Relaxed structures from a DFT study of an adlayer of EtCp on Rh(211)

They can include metastable forms and reference structures, such as a clean host or a free molecule. Learned potentials proposed many of the starting structures, and made any amorphous part.

A slab (C28H36Rh72), relaxed in rev-vdW-DF2 with the first 36 atoms held:
136
Lattice="10.4379 0 0 -2.0876 10.227 0 0 0 27.5" pbc="T T F"
Rh 9.394 0.852 6
Rh 7.307 2.557 6
Rh 5.219 4.261 6
Rh 3.131 5.966 6
Rh 1.044 7.67 6
Rh -1.044 9.375 6
Rh 3.479 0 6.778
Rh 1.392 1.704 6.778
Rh -0.696 3.409 6.778
Rh 7.654 5.114 6.778
Rh 5.567 6.818 6.778
Rh 3.479 8.523 6.778
Rh 5.915 0.852 7.556
Rh 3.827 2.557 7.556
Rh 1.74 4.261 7.556
Rh -0.348 5.966 7.556
Rh 8.002 7.67 7.556
Rh 5.915 9.375 7.556
Rh 0 0 8.334
Rh 8.35 1.704 8.334
Rh 6.263 3.409 8.334
Rh 4.175 5.114 8.334
Rh 2.088 6.818 8.334
Rh 0 8.523 8.334
Rh 2.436 0.852 9.112
Rh 0.348 2.557 9.112
Rh 8.698 4.261 9.112
Rh 6.611 5.966 9.112
Rh 4.523 7.67 9.112
Rh 2.436 9.375 9.112
Rh 6.959 0 9.89
Rh 4.871 1.704 9.89
Rh 2.783 3.409 9.89
Rh 0.696 5.114 9.89
Rh -1.392 6.818 9.89
Rh 6.959 8.523 9.89
Rh 9.388 0.842 10.648
Rh 7.306 2.551 10.635
Rh 5.218 4.254 10.622
Rh 3.127 5.972 10.626
Rh 1.035 7.675 10.647
Rh -1.047 9.359 10.66
Rh 1.381 1.694 11.442
Rh 9.727 3.394 11.437
Rh 7.658 5.086 11.417
Rh 5.551 6.806 11.386
Rh 3.451 8.534 11.432
Rh 1.38 10.209 11.425
Rh 5.903 0.848 12.241
Rh 3.831 2.546 12.212
Rh 1.738 4.263 12.173
Rh -0.354 5.956 12.178
Rh 7.989 7.681 12.186
Rh 5.912 9.372 12.226
Rh 10.417 0.004 12.96
Rh 8.32 1.672 12.97
Rh 6.26 3.408 12.952
Rh 4.167 5.125 12.966
Rh 2.098 6.795 12.975
Rh 0.017 8.492 13.095
Rh 6.603 5.946 13.656
Rh 4.508 7.632 13.665
Rh 2.418 0.84 13.8
Rh 0.344 2.536 13.809
Rh 8.627 4.215 13.879
Rh 2.429 9.338 13.899
Rh 0.668 5.08 14.436
Rh 8.963 6.764 14.425
Rh 4.954 1.835 14.529
Rh 2.842 3.472 14.452
Rh 6.92 8.447 14.518
Rh 4.876 10.145 14.528
C 0.027 8.469 15.241
C -0.467 9.848 15.443
H 6.04 4.034 15.481
C 9.648 2.102 15.59
C 8.484 2.997 15.64
C 1.475 8.478 15.632
H -1.522 10.032 15.618
H 9.52 1.028 15.681
H 7.485 2.586 15.757
H 1.809 6.371 15.831
H -0.557 7.688 15.834
C 2.698 0.442 15.88
C 5.176 3.527 15.921
H 3.866 5.334 15.932
C 0.352 2.853 16.008
C 1.806 9.837 15.958
C 3.922 4.261 16.138
C 8.913 4.282 16.121
C -0.052 4.241 16.252
H 5.469 7.158 16.345
H 3.193 7.364 16.278
C 2.096 7.315 16.353
C 5.89 8.168 16.382
H 2.624 1.355 16.463
H 1.242 2.433 16.46
H 7.152 5.445 16.648
C 5.056 9.367 16.591
H 2.614 10.128 16.62
H 4.007 9.225 16.842
C 5.211 2.451 16.857
C 7.193 8.475 16.884
H 0.424 4.827 17.048
H 6.079 1.84 17.082
C 8.127 5.151 17.066
H 7.973 7.745 17.065
H 8.702 6.077 17.229
C 3.306 3.648 17.293
C 7.956 0.042 17.381
C 7.141 9.757 17.55
H 0.698 0.515 17.712
C 4.058 2.556 17.716
H 7.634 0.998 17.794
H 2.392 3.995 17.777
C 1.669 7.25 17.823
H 0.575 7.147 17.919
H 7.285 3.569 18.316
H 2.139 6.394 18.331
C 10.323 0.15 18.364
C 7.925 4.457 18.423
H 1.963 8.165 18.364
H 3.489 0.651 18.537
H 9.918 1.042 18.874
C 3.752 1.668 18.886
H 8.889 4.14 18.852
H -1.13 8.548 18.899
H 7.439 5.141 19.135
H 5.796 1.093 19.418
H 2.854 2.054 19.398
C -1.596 9.414 19.393
C 4.912 1.554 19.884
H -0.817 9.915 19.987
H 8.072 9.034 20.081
H 5.207 2.546 20.259
H 4.628 0.93 20.744

A slab (C35H45Rh72), relaxed in rev-vdW-DF2 with the first 36 atoms held:
152
Lattice="10.4379 0 0 -2.0876 10.227 0 0 0 27.5" pbc="T T F"
Rh 9.394 0.852 6
Rh 7.307 2.557 6
Rh 5.219 4.261 6
Rh 3.131 5.966 6
Rh 1.044 7.67 6
Rh -1.044 9.375 6
Rh 3.479 0 6.778
Rh 1.392 1.704 6.778
Rh -0.696 3.409 6.778
Rh 7.654 5.114 6.778
Rh 5.567 6.818 6.778
Rh 3.479 8.523 6.778
Rh 5.915 0.852 7.556
Rh 3.827 2.557 7.556
Rh 1.74 4.261 7.556
Rh -0.348 5.966 7.556
Rh 8.002 7.67 7.556
Rh 5.915 9.375 7.556
Rh 0 0 8.334
Rh 8.35 1.704 8.334
Rh 6.263 3.409 8.334
Rh 4.175 5.114 8.334
Rh 2.088 6.818 8.334
Rh 0 8.523 8.334
Rh 2.436 0.852 9.112
Rh 0.348 2.557 9.112
Rh 8.698 4.261 9.112
Rh 6.611 5.966 9.112
Rh 4.523 7.67 9.112
Rh 2.436 9.375 9.112
Rh 6.959 0 9.89
Rh 4.871 1.704 9.89
Rh 2.783 3.409 9.89
Rh 0.696 5.114 9.89
Rh -1.392 6.818 9.89
Rh 6.959 8.523 9.89
Rh 9.377 0.838 10.64
Rh 7.294 2.54 10.64
Rh 5.216 4.259 10.631
Rh 3.12 5.962 10.648
Rh 1.042 7.659 10.68
Rh -1.048 9.36 10.655
Rh 1.366 1.686 11.361
Rh 9.712 3.407 11.407
Rh 7.647 5.1 11.421
Rh 5.561 6.803 11.443
Rh 3.474 8.488 11.418
Rh 1.389 10.197 11.381
Rh 5.913 0.848 12.228
Rh 3.844 2.554 12.175
Rh 1.76 4.265 12.177
Rh -0.362 5.999 12.219
Rh 7.99 7.666 12.209
Rh 5.887 9.36 12.238
Rh 6.245 3.366 12.944
Rh 8.346 1.668 12.978
Rh 4.182 5.118 12.964
Rh 8.338 10.221 13.074
Rh 2.098 6.834 13.161
Rh -0.024 8.555 13.218
Rh 2.458 0.9 13.604
Rh 0.326 2.56 13.638
Rh 2.46 9.404 13.684
Rh 8.692 4.161 13.815
Rh 6.591 5.893 13.779
Rh 4.538 7.583 13.828
Rh 2.781 3.431 14.399
Rh 0.701 5.036 14.401
Rh 6.914 8.539 14.507
Rh 4.81 10.198 14.549
Rh 4.737 1.672 14.557
Rh 8.993 6.771 14.563
C 0.605 0.118 15.088
H 0.9 1.172 15.313
C 2.332 7.204 15.344
C -0.423 9.289 15.255
H 1.879 8.213 15.433
H 7.281 2.519 15.515
C 7.478 3.591 15.501
H 5.341 4.348 15.538
C 6.399 4.595 15.479
H 0.543 9.648 15.649
C 3.694 7.107 15.896
C 7.782 9.912 15.86
C 8.672 4.196 16.021
C 6.953 5.817 15.962
C 1.55 6.109 15.971
H 4.253 8.022 16.129
C -1.039 8.222 16.081
H 9.137 0.39 16.24
H 5.756 1.008 16.245
H 3.38 3.533 16.169
C 8.376 5.617 16.269
H 0.536 6.327 16.332
C 3.785 2.469 16.397
H 6.36 6.623 16.373
H 9.759 2.413 16.476
H 0.322 3.84 16.466
C 8.072 8.678 16.51
C 6.481 0.258 16.691
H 1.774 1.461 16.84
C -0.676 3.473 16.773
H -0.401 7.751 16.837
C 2.434 5.464 16.91
C 3.675 6.077 16.921
C 2.764 1.736 17.192
H 5.802 3.214 17.21
H 8.816 6.076 17.157
H 8.13 1.712 17.254
H 2.738 9.065 17.345
C 4.862 2.715 17.402
C 7.453 0.928 17.564
H 2.1 4.716 17.631
C 3.639 9.619 17.609
C 7.412 8.286 17.804
H 6.36 8.611 17.787
H 5.462 5.272 17.857
H 7.424 7.202 17.967
C 4.625 5.953 18.082
H 5.073 6.947 18.244
C 9.642 3.614 18.299
C 3.188 1.583 18.484
C 4.508 2.168 18.594
H -0.6 4.649 18.62
H 8.639 3.334 18.658
C 7.311 0.475 18.845
H -0.056 2.967 18.796
C 4.135 9.743 18.886
H 8.037 10.037 18.927
H -1.257 8.672 19.035
C 8.116 8.944 18.996
H 1.405 0.771 19.295
H 3.567 4.46 19.275
C 3.959 5.481 19.376
H 5.131 2.162 19.489
C 2.429 0.985 19.625
H 7.893 0.805 19.707
H 3.13 6.145 19.665
H 2.876 0.01 19.9
H 2.852 8.356 19.876
H 7.644 8.631 19.94
C 3.592 9.129 20.141
H 4.69 5.466 20.198
H 5.266 7.781 20.537
H 1.922 2.853 20.637
H 3.036 9.899 20.711
C 2.39 1.883 20.868
C 4.669 8.542 21.061
H 3.401 2.087 21.251
H 5.358 9.324 21.411
H 1.813 1.41 21.677
H 4.22 8.07 21.947

A slab (C35H45Rh72), relaxed in rev-vdW-DF2 with the first 36 atoms held:
152
Lattice="10.4379 0 0 -2.0876 10.227 0 0 0 27.5" pbc="T T F"
Rh 9.394 0.852 6
Rh 7.307 2.557 6
Rh 5.219 4.261 6
Rh 3.131 5.966 6
Rh 1.044 7.67 6
Rh -1.044 9.375 6
Rh 3.479 0 6.778
Rh 1.392 1.704 6.778
Rh -0.696 3.409 6.778
Rh 7.654 5.114 6.778
Rh 5.567 6.818 6.778
Rh 3.479 8.523 6.778
Rh 5.915 0.852 7.556
Rh 3.827 2.557 7.556
Rh 1.74 4.261 7.556
Rh -0.348 5.966 7.556
Rh 8.002 7.67 7.556
Rh 5.915 9.375 7.556
Rh 0 0 8.334
Rh 8.35 1.704 8.334
Rh 6.263 3.409 8.334
Rh 4.175 5.114 8.334
Rh 2.088 6.818 8.334
Rh 0 8.523 8.334
Rh 2.436 0.852 9.112
Rh 0.348 2.557 9.112
Rh 8.698 4.261 9.112
Rh 6.611 5.966 9.112
Rh 4.523 7.67 9.112
Rh 2.436 9.375 9.112
Rh 6.959 0 9.89
Rh 4.871 1.704 9.89
Rh 2.783 3.409 9.89
Rh 0.696 5.114 9.89
Rh -1.392 6.818 9.89
Rh 6.959 8.523 9.89
Rh 9.377 0.837 10.64
Rh 7.295 2.54 10.64
Rh 5.215 4.262 10.631
Rh 3.12 5.963 10.649
Rh 1.042 7.656 10.682
Rh -1.048 9.361 10.654
Rh 1.366 1.685 11.361
Rh 9.713 3.406 11.406
Rh 7.646 5.099 11.422
Rh 5.559 6.804 11.446
Rh 3.473 8.488 11.418
Rh 1.39 10.196 11.376
Rh 5.917 0.85 12.218
Rh 3.841 2.561 12.169
Rh 1.754 4.267 12.177
Rh -0.362 5.996 12.223
Rh 7.993 7.665 12.212
Rh 5.886 9.35 12.244
Rh 6.244 3.373 12.944
Rh 8.346 1.663 12.98
Rh 4.181 5.126 12.967
Rh 8.331 10.22 13.078
Rh 2.094 6.831 13.185
Rh -0.023 8.556 13.203
Rh 2.468 0.902 13.602
Rh 0.329 2.551 13.643
Rh 2.461 9.41 13.672
Rh 8.691 4.152 13.811
Rh 6.595 5.907 13.774
Rh 4.523 7.589 13.853
Rh 2.783 3.437 14.392
Rh 0.698 5.012 14.411
Rh 4.757 1.694 14.512
Rh 6.907 8.542 14.512
Rh 4.807 10.202 14.544
Rh 9.01 6.773 14.567
C 0.54 0.098 15.101
C -0.417 9.337 15.211
H 0.784 1.163 15.325
C 2.278 7.124 15.388
H 7.196 2.551 15.488
C 7.433 3.614 15.476
C 6.411 4.673 15.5
H 1.753 8.087 15.467
H 5.347 4.482 15.605
H 0.535 9.758 15.576
C 3.656 7.129 15.913
C 7.787 9.819 15.937
C 8.665 4.13 15.999
C 7.053 5.853 15.986
C 1.592 5.971 16.024
H 3.622 3.594 16.065
C -0.919 8.235 16.068
H 4.138 8.084 16.152
H 9.127 0.271 16.338
C 8.464 5.564 16.262
H 6.363 1.265 16.438
H 9.644 2.282 16.412
C 3.895 2.502 16.366
H 0.579 6.117 16.432
H 6.517 6.691 16.412
H 2.084 10.031 16.509
C 8.224 8.634 16.6
C 6.38 0.197 16.713
H 1.76 1.738 16.693
H -0.208 7.752 16.747
C 9.591 3.295 16.843
H 0.182 3.692 16.826
C 2.547 5.38 16.933
C 3.735 6.089 16.927
C 2.735 1.953 17.121
H 8.973 5.994 17.126
C 2.991 9.883 17.087
H 5.894 3.138 17.297
C 4.898 2.733 17.445
H 2.291 4.593 17.646
H 5.529 5.277 17.827
C 7.678 8.169 17.918
H 6.591 8.313 17.926
C 5.139 10.14 17.877
H 8.233 0.289 18.031
C 4.747 6.023 18.038
H 5.246 7 18.085
H 7.874 7.105 18.095
H 8.062 2.805 18.334
C 9.08 3.221 18.292
C 3.053 9.274 18.313
C 3.01 1.914 18.46
C 4.378 2.361 18.647
H 0.974 9.08 18.631
H 1.84 7.549 18.727
H 9.06 4.219 18.759
C 4.404 9.452 18.812
H 9.733 2.582 18.904
C 1.902 8.619 19.014
H 8.019 10.026 19.019
H 1.096 1.281 19.109
H -1.071 8.874 19.128
C 8.271 8.959 19.092
H 3.717 4.705 19.44
C 4.159 5.708 19.415
C 2.053 1.581 19.56
H 4.91 2.386 19.6
H 3.387 6.434 19.7
H 4.766 9.13 19.79
H 1.429 3.629 20.008
H 7.865 8.58 20.043
H 2.412 0.709 20.134
H 4.955 5.737 20.177
C 1.82 2.744 20.534
C 1.948 8.725 20.54
H 2.046 9.773 20.861
H 2.754 3.04 21.034
H 2.805 8.176 20.957
H 1.036 8.31 20.996
H 1.096 2.464 21.314
